Relaxed structures: Fm-3m Pd(100) on I4/mmm La2O2Te(101)

15 cells of Pd(100) on 4 of La2O2Te(101), with [011] along [010]; the film is strained by −0.5% and −0.6% in the plane and +0.9% along its normal. The learned potential PET-MAD placed the film on the substrate, for up to three pairs of terminations. DFT then relaxed up to 6 Å on each side of the interface, with the rest of the substrate held and the rest of the film rigid, and the same atoms of each slab alone.

The interface (La40O40Pd90Te20), relaxed in r2SCAN+rVV10:
190
Lattice="-8.226 0 0 0 -13.7021 0 0 0 43.2" pbc="T T F"
La -4.113 -13.298 6.606
La 0 -13.298 6.606
La -6.17 -6.447 6.606
La -2.057 -6.447 6.606
O -6.17 -12.298 6.742
O -2.057 -12.298 6.742
O -4.113 -5.447 6.742
O 0 -5.447 6.742
Te -4.112 -8.894 7.665
Te 0.001 -8.894 7.665
Te -6.169 -2.043 7.665
Te -2.056 -2.043 7.665
O -4.113 -12.569 8.706
O 0 -12.569 8.706
O -6.169 -5.718 8.706
O -2.056 -5.718 8.706
La -6.169 -11.399 8.957
La -2.056 -11.399 8.957
La -4.113 -4.548 8.957
La 0 -4.548 8.957
La -6.17 -7.463 10.34
La -2.057 -7.463 10.34
La -4.113 -0.612 10.34
La 0 -0.612 10.34
O -6.17 -13.124 10.642
O -2.057 -13.124 10.642
O -4.113 -6.273 10.642
O 0 -6.273 10.642
Te -4.113 -9.998 11.614
Te 0 -9.998 11.614
Te -6.17 -3.147 11.614
Te -2.057 -3.147 11.614
O -6.17 -6.881 12.595
O -2.057 -6.881 12.595
O -4.113 -0.03 12.595
O 0 -0.03 12.595
La -6.17 -12.592 12.954
La -2.057 -12.592 12.954
La -4.113 -5.741 12.954
La 0 -5.741 12.954
La -6.17 -8.639 14.198
La -2.057 -8.639 14.198
La -4.113 -1.788 14.198
La 0 -1.788 14.198
O -4.113 -7.499 14.557
O 0 -7.499 14.557
O -6.17 -0.648 14.557
O -2.057 -0.648 14.557
Te -4.113 -11.233 15.538
Te 0 -11.233 15.538
Te -6.17 -4.382 15.538
Te -2.057 -4.382 15.538
O -6.17 -8.116 16.518
O -2.057 -8.116 16.518
O -4.113 -1.265 16.518
O 0 -1.265 16.518
La -4.113 -6.976 16.877
La 0 -6.976 16.877
La -6.17 -0.125 16.877
La -2.057 -0.125 16.877
La -6.17 -9.874 18.121
La -2.057 -9.874 18.121
La -4.113 -3.023 18.121
La 0 -3.023 18.121
O -4.113 -8.733 18.48
O 0 -8.733 18.48
O -6.17 -1.882 18.48
O -2.057 -1.882 18.48
Te -4.113 -12.468 19.461
Te 0 -12.468 19.461
Te -6.17 -5.617 19.461
Te -2.057 -5.617 19.461
O -2.057 -9.255 20.386
O -6.175 -9.223 20.402
O 0 -2.455 20.385
O -4.111 -2.402 20.431
La -4.094 -8.134 20.733
La -0.023 -8.107 20.711
La -6.212 -1.331 20.73
La -2.014 -1.322 20.721
La -6.201 -10.96 22.078
La -2.035 -10.981 22.088
O -0.016 -9.806 22.246
La -0.012 -4.189 22.21
La -4.105 -4.11 22.166
O -4.111 -9.87 22.258
O -6.229 -3.015 22.294
O -1.99 -2.993 22.289
Te -8.166 -13.404 23.689
Te -2.155 -6.518 23.703
O -4.096 -2.909 24.015
O -2.066 -10.175 24.136
O -6.182 -10.088 24.094
O -0.008 -3.348 24.346
Te -6.28 -6.303 24.44
La -4.117 -9.172 24.58
La -0.027 -9.181 24.578
La -6.196 -2.265 24.596
La -2.002 -2.234 24.597
Te -3.988 -12.861 25.173
Pd -2.409 -6.061 26.462
Pd -8.09 -0.406 26.51
Pd -7.936 -6.067 26.71
Pd -8.071 -3.333 26.698
Pd -2.535 -11.413 26.849
Pd -5.126 -6.001 26.792
Pd -8.053 -11.442 26.863
Pd -5.355 -11.404 26.876
Pd -5.359 -0.547 26.896
Pd -2.573 -0.539 26.918
Pd -5.308 -8.695 27.047
Pd -2.514 -8.705 27.009
Pd -2.596 -3.367 26.98
Pd -5.274 -3.319 26.97
Pd -8.016 -8.736 27.154
Pd -6.712 -12.889 28.823
Pd -1.174 -12.886 28.821
Pd -1.14 -4.66 28.786
Pd -6.68 -4.621 28.816
Pd -6.734 -1.884 28.763
Pd -1.151 -1.897 28.762
Pd -3.944 -12.828 28.881
Pd -6.65 -10.177 28.934
Pd -1.2 -10.168 28.916
Pd -3.919 -10.11 28.9
Pd -6.629 -7.292 28.918
Pd -3.878 -7.327 28.89
Pd -1.178 -7.285 28.881
Pd -3.9 -4.707 28.882
Pd -3.942 -1.902 28.878
Pd -8.042 -11.516 30.835
Pd -5.296 -11.505 30.845
Pd -2.554 -11.506 30.839
Pd -8.032 -8.732 30.821
Pd -5.285 -8.736 30.834
Pd -2.539 -8.738 30.831
Pd -8.027 -5.968 30.833
Pd -5.284 -5.981 30.848
Pd -2.53 -5.987 30.846
Pd -8.04 -3.253 30.805
Pd -5.306 -3.256 30.8
Pd -2.535 -3.264 30.793
Pd -8.047 -0.544 30.805
Pd -5.315 -0.532 30.804
Pd -2.551 -0.537 30.8
Pd -6.663 -12.855 32.776
Pd -3.921 -12.855 32.776
Pd -1.179 -12.855 32.776
Pd -6.663 -10.115 32.776
Pd -3.921 -10.115 32.776
Pd -1.179 -10.115 32.776
Pd -6.663 -7.374 32.776
Pd -3.921 -7.374 32.776
Pd -1.179 -7.374 32.776
Pd -6.663 -4.634 32.776
Pd -3.921 -4.634 32.776
Pd -1.179 -4.634 32.776
Pd -6.663 -1.893 32.776
Pd -3.921 -1.893 32.776
Pd -1.179 -1.893 32.776
Pd -8.034 -11.486 34.725
Pd -5.292 -11.486 34.725
Pd -2.55 -11.486 34.725
Pd -8.034 -8.746 34.725
Pd -5.292 -8.746 34.725
Pd -2.55 -8.746 34.725
Pd -8.034 -6.005 34.725
Pd -5.292 -6.005 34.725
Pd -2.55 -6.005 34.725
Pd -8.034 -3.265 34.725
Pd -5.292 -3.265 34.725
Pd -2.55 -3.265 34.725
Pd -8.034 -0.524 34.725
Pd -5.292 -0.524 34.725
Pd -2.55 -0.524 34.725
Pd -6.662 -12.856 36.661
Pd -3.921 -12.856 36.661
Pd -1.179 -12.856 36.661
Pd -6.662 -10.116 36.661
Pd -3.921 -10.116 36.661
Pd -1.179 -10.116 36.661
Pd -6.662 -7.375 36.661
Pd -3.921 -7.375 36.661
Pd -1.179 -7.375 36.661
Pd -6.662 -4.635 36.661
Pd -3.921 -4.635 36.661
Pd -1.179 -4.635 36.661
Pd -6.662 -1.894 36.661
Pd -3.921 -1.894 36.661
Pd -1.179 -1.894 36.661

The strained slab of Fm-3m Pd(100) alone (Pd90), relaxed in r2SCAN+rVV10:
90
Lattice="-8.226 0 0 0 -13.7021 0 0 0 23.04" pbc="T T F"
Pd -8.04 -11.479 6.661
Pd -5.298 -11.481 6.662
Pd -2.556 -11.481 6.662
Pd -8.043 -8.739 6.662
Pd -5.301 -8.741 6.662
Pd -2.559 -8.741 6.662
Pd -8.045 -6 6.661
Pd -5.304 -6.001 6.661
Pd -2.561 -6 6.662
Pd -8.044 -3.26 6.662
Pd -5.303 -3.26 6.661
Pd -2.56 -3.259 6.662
Pd -8.048 -0.519 6.661
Pd -5.306 -0.519 6.662
Pd -2.565 -0.519 6.662
Pd -6.676 -12.852 8.598
Pd -3.934 -12.852 8.599
Pd -1.191 -12.852 8.598
Pd -6.672 -10.112 8.599
Pd -3.931 -10.112 8.6
Pd -1.189 -10.112 8.599
Pd -6.676 -7.371 8.599
Pd -3.933 -7.371 8.598
Pd -1.192 -7.371 8.599
Pd -6.676 -4.631 8.599
Pd -3.934 -4.631 8.597
Pd -1.192 -4.631 8.598
Pd -6.677 -1.89 8.599
Pd -3.935 -1.891 8.599
Pd -1.194 -1.89 8.598
Pd -8.045 -11.482 10.548
Pd -5.304 -11.483 10.548
Pd -2.561 -11.482 10.548
Pd -8.047 -8.742 10.548
Pd -5.305 -8.742 10.548
Pd -2.563 -8.742 10.548
Pd -8.048 -6.001 10.548
Pd -5.306 -6.002 10.548
Pd -2.564 -6.001 10.547
Pd -8.048 -3.261 10.547
Pd -5.305 -3.262 10.548
Pd -2.563 -3.261 10.548
Pd -8.049 -0.521 10.548
Pd -5.307 -0.521 10.548
Pd -2.565 -0.52 10.548
Pd -6.676 -12.853 12.494
Pd -3.934 -12.853 12.494
Pd -1.192 -12.853 12.494
Pd -6.676 -10.113 12.494
Pd -3.934 -10.113 12.494
Pd -1.192 -10.113 12.494
Pd -6.676 -7.372 12.494
Pd -3.934 -7.372 12.494
Pd -1.192 -7.372 12.494
Pd -6.676 -4.632 12.494
Pd -3.934 -4.632 12.494
Pd -1.192 -4.632 12.494
Pd -6.676 -1.892 12.494
Pd -3.934 -1.892 12.494
Pd -1.192 -1.892 12.494
Pd -8.048 -11.484 14.443
Pd -5.306 -11.484 14.443
Pd -2.564 -11.484 14.443
Pd -8.048 -8.744 14.443
Pd -5.306 -8.744 14.443
Pd -2.564 -8.744 14.443
Pd -8.048 -6.003 14.443
Pd -5.306 -6.003 14.443
Pd -2.564 -6.003 14.443
Pd -8.048 -3.263 14.443
Pd -5.306 -3.263 14.443
Pd -2.564 -3.263 14.443
Pd -8.048 -0.523 14.443
Pd -5.306 -0.523 14.443
Pd -2.564 -0.523 14.443
Pd -6.676 -12.854 16.379
Pd -3.934 -12.854 16.379
Pd -1.192 -12.854 16.379
Pd -6.676 -10.114 16.379
Pd -3.934 -10.114 16.379
Pd -1.192 -10.114 16.379
Pd -6.676 -7.373 16.379
Pd -3.934 -7.373 16.379
Pd -1.192 -7.373 16.379
Pd -6.676 -4.633 16.379
Pd -3.934 -4.633 16.379
Pd -1.192 -4.633 16.379
Pd -6.676 -1.892 16.379
Pd -3.934 -1.892 16.379
Pd -1.192 -1.892 16.379
